Relaxed structures: RaCdSbF

One point defect at a time was put into RaCdSbF: F vacancy; Sb-on-Cd antisite; Ra-on-Cd antisite. The perfect cell has 32 atoms. Its lattice was held, and the atoms relaxed.

RaCdSbF (P4/nmm), relaxed in PBEsol:
{"group": "P4/nmm", "origin": 2, "cell": {"a": 4.629, "c": 9.829}, "sites": [["Cd", "2a", 0.25, 0.75, 0], ["F", "2b", 0.25, 0.75, 0.5], ["Ra", "2c", 0.25, 0.25, 0.3533], ["Sb", "2c", 0.25, 0.25, 0.8183]]}

RaCdSbF (P4/nmm), relaxed in r2SCAN+D3(BJ)-ATM:
{"group": "P4/nmm", "origin": 2, "cell": {"a": 4.672, "c": 9.942}, "sites": [["Cd", "2a", 0.25, 0.75, 0], ["F", "2b", 0.25, 0.75, 0.5], ["Ra", "2c", 0.25, 0.25, 0.3548], ["Sb", "2c", 0.25, 0.25, 0.8204]]}

A neutral F vacancy in RaCdSbF (P4/nmm), 32-atom cell, spin-polarized, relaxed in r2SCAN:
{"group": "I-4m2", "cell": {"a": 9.379, "c": 20.043}, "sites": [["Cd", "2a", 0, 0, 0], ["Cd", "2b", 0, 0, 0.5], ["Cd", "4f", 0, 0.5, 0.5014], ["Cd", "8g", 0.2485, 0.2485, 0.5], ["F", "2c", 0, 0.5, 0.25], ["F", "4e", 0, 0, 0.2494], ["F", "8h", 0.2475, 0.2525, 0.75], ["Ra", "8i", 0, 0.2402, 0.8266], ["Ra", "8i", 0, 0.2502, 0.3229], ["Sb", "8i", 0, 0.251, 0.0881], ["Sb", "8i", 0, 0.2513, 0.5903]]}

A neutral F vacancy in RaCdSbF (P4/nmm), 32-atom cell, spin-polarized, relaxed in PBEsol:
{"group": "I-4m2", "cell": {"a": 9.258, "c": 19.659}, "sites": [["Cd", "2a", 0, 0, 0], ["Cd", "2b", 0, 0, 0.5], ["Cd", "4f", 0, 0.5, 0.5017], ["Cd", "8g", 0.248, 0.248, 0.5], ["F", "2c", 0, 0.5, 0.25], ["F", "4e", 0, 0, 0.2497], ["F", "8h", 0.2466, 0.2534, 0.75], ["Ra", "8i", 0, 0.2392, 0.828], ["Ra", "8i", 0, 0.2501, 0.324], ["Sb", "8i", 0, 0.2516, 0.0894], ["Sb", "8i", 0, 0.2519, 0.5924]]}

A neutral F vacancy in RaCdSbF (P4/nmm), 32-atom cell, spin-polarized, relaxed in r2SCAN+D3(BJ)-ATM:
{"group": "I-4m2", "cell": {"a": 9.344, "c": 19.885}, "sites": [["Cd", "2c", 0, 0.5, 0.25], ["Cd", "2d", 0, 0.5, 0.75], ["Cd", "4e", 0, 0, 0.2487], ["Cd", "8h", 0.2485, 0.2515, 0.75], ["F", "2b", 0, 0, 0.5], ["F", "4f", 0, 0.5, 0.0004], ["F", "8g", 0.2475, 0.2475, 0], ["Ra", "8i", 0, 0.2498, 0.5731], ["Ra", "8i", 0, 0.2593, 0.0767], ["Sb", "8i", 0, 0.2487, 0.8408], ["Sb", "8i", 0, 0.2489, 0.3387]]}

A neutral Sb-on-Cd antisite in RaCdSbF (P4/nmm), 32-atom cell, relaxed in r2SCAN:
{"group": "I-4m2", "cell": {"a": 9.379, "c": 20.043}, "sites": [["Cd", "2a", 0, 0, 0], ["Cd", "4f", 0, 0.5, 0.0056], ["Cd", "8g", 0.2437, 0.2437, 0], ["F", "2c", 0, 0.5, 0.25], ["F", "2d", 0, 0.5, 0.75], ["F", "4e", 0, 0, 0.2532], ["F", "8h", 0.2492, 0.2508, 0.25], ["Ra", "8i", 0, 0.2475, 0.8211], ["Ra", "8i", 0, 0.2512, 0.3238], ["Sb", "2b", 0, 0, 0.5], ["Sb", "8i", 0, 0.2464, 0.0911], ["Sb", "8i", 0, 0.2631, 0.5864]]}

A neutral Sb-on-Cd antisite in RaCdSbF (P4/nmm), 32-atom cell, relaxed in PBEsol:
{"group": "I-4m2", "cell": {"a": 9.258, "c": 19.659}, "sites": [["Cd", "2b", 0, 0, 0.5], ["Cd", "4f", 0, 0.5, 0.506], ["Cd", "8g", 0.244, 0.244, 0.5], ["F", "2c", 0, 0.5, 0.25], ["F", "2d", 0, 0.5, 0.75], ["F", "4e", 0, 0, 0.2467], ["F", "8h", 0.249, 0.251, 0.75], ["Ra", "8i", 0, 0.2475, 0.3219], ["Ra", "8i", 0, 0.2512, 0.8248], ["Sb", "2a", 0, 0, 0], ["Sb", "8i", 0, 0.2464, 0.5927], ["Sb", "8i", 0, 0.2636, 0.0879]]}

A neutral Sb-on-Cd antisite in RaCdSbF (P4/nmm), 32-atom cell, relaxed in r2SCAN+D3(BJ)-ATM:
{"group": "I-4m2", "cell": {"a": 9.344, "c": 19.885}, "sites": [["Cd", "2b", 0, 0, 0.5], ["Cd", "4f", 0, 0.5, 0.5057], ["Cd", "8g", 0.2438, 0.2438, 0.5], ["F", "2c", 0, 0.5, 0.25], ["F", "2d", 0, 0.5, 0.75], ["F", "4e", 0, 0, 0.2467], ["F", "8h", 0.2491, 0.2509, 0.75], ["Ra", "8i", 0, 0.2475, 0.3213], ["Ra", "8i", 0, 0.2512, 0.8241], ["Sb", "2a", 0, 0, 0], ["Sb", "8i", 0, 0.2466, 0.5916], ["Sb", "8i", 0, 0.2632, 0.087]]}

A neutral Ra-on-Cd antisite in RaCdSbF (P4/nmm), 32-atom cell, relaxed in r2SCAN:
{"group": "I-4m2", "cell": {"a": 9.379, "c": 20.043}, "sites": [["Cd", "2b", 0, 0, 0.5], ["Cd", "4f", 0, 0.5, 0.5038], ["Cd", "8g", 0.2405, 0.2405, 0.5], ["F", "2c", 0, 0.5, 0.25], ["F", "2d", 0, 0.5, 0.75], ["F", "4e", 0, 0, 0.2462], ["F", "8h", 0.2458, 0.2542, 0.75], ["Ra", "2a", 0, 0, 0], ["Ra", "8i", 0, 0.2494, 0.3188], ["Ra", "8i", 0, 0.2515, 0.8221], ["Sb", "8i", 0, 0.2477, 0.5917], ["Sb", "8i", 0, 0.2752, 0.0952]]}

A neutral Ra-on-Cd antisite in RaCdSbF (P4/nmm), 32-atom cell, relaxed in PBEsol:
{"group": "I-4m2", "cell": {"a": 9.258, "c": 19.659}, "sites": [["Cd", "2b", 0, 0, 0.5], ["Cd", "4f", 0, 0.5, 0.5052], ["Cd", "8g", 0.2405, 0.2405, 0.5], ["F", "2c", 0, 0.5, 0.25], ["F", "2d", 0, 0.5, 0.75], ["F", "4e", 0, 0, 0.2458], ["F", "8h", 0.2457, 0.2543, 0.75], ["Ra", "2a", 0, 0, 0], ["Ra", "8i", 0, 0.2489, 0.3196], ["Ra", "8i", 0, 0.2516, 0.8233], ["Sb", "8i", 0, 0.2471, 0.5935], ["Sb", "8i", 0, 0.276, 0.096]]}

A neutral Ra-on-Cd antisite in RaCdSbF (P4/nmm), 32-atom cell, relaxed in r2SCAN+D3(BJ)-ATM:
{"group": "I-4m2", "cell": {"a": 9.344, "c": 19.885}, "sites": [["Cd", "2b", 0, 0, 0.5], ["Cd", "4f", 0, 0.5, 0.504], ["Cd", "8g", 0.2405, 0.2405, 0.5], ["F", "2c", 0, 0.5, 0.25], ["F", "2d", 0, 0.5, 0.75], ["F", "4e", 0, 0, 0.246], ["F", "8h", 0.2457, 0.2543, 0.75], ["Ra", "2a", 0, 0, 0], ["Ra", "8i", 0, 0.2491, 0.319], ["Ra", "8i", 0, 0.2515, 0.8225], ["Sb", "8i", 0, 0.2476, 0.5923], ["Sb", "8i", 0, 0.2753, 0.0956]]}
